Relaxed crystal structures

Ce2OS2 (P21/c), relaxed in r2SCAN:
{"group": "P2_1/c", "cell": {"a": 8.581, "b": 7.286, "c": 7.101, "beta": 98.44}, "sites": [["Ce", "4e", 0.0798, 0.1331, 0.3072], ["Ce", "4e", 0.361, 0.5528, 0.2469], ["O", "4e", 0.1171, 0.0868, 0.6498], ["S", "4e", 0.1728, 0.6503, 0.5565], ["S", "4e", 0.4203, 0.2268, 0.472]]}

SrCoF5 (P21/c), relaxed in r2SCAN:
{"group": "P2_1/c", "cell": {"a": 6.971, "b": 7.21, "c": 14.656, "beta": 94.12}, "sites": [["Sr", "4e", 0.0011, 0.1496, 0.1339], ["Sr", "4e", 0.3062, 0.1605, 0.4145], ["Co", "4e", 0.1914, 0.6812, 0.128], ["Co", "4e", 0.4933, 0.6207, 0.3371], ["F", "4e", 0.0025, 0.0122, 0.6087], ["F", "4e", 0.0322, 0.698, 0.7081], ["F", "4e", 0.0363, 0.6755, 0.5377], ["F", "4e", 0.3081, 0.5032, 0.4075], ["F", "4e", 0.3115, 0.5488, 0.2317], ["F", "4e", 0.3139, 0.1548, 0.2421], ["F", "4e", 0.3183, 0.1979, 0.0689], ["F", "4e", 0.3438, 0.6697, 0.8514], ["F", "4e", 0.3449, 0.5821, 0.0427], ["F", "4e", 0.3957, 0.6364, 0.6485]]}

CoInF6 (R-3), relaxed in r2SCAN:
{"group": "R-3", "cell": {"a": 5.091, "c": 13.994}, "sites": [["Co", "3a", 0, 0, 0], ["In", "3b", 0, 0, 0.5], ["F", "18f", 0.0184, 0.3755, 0.7469]]}
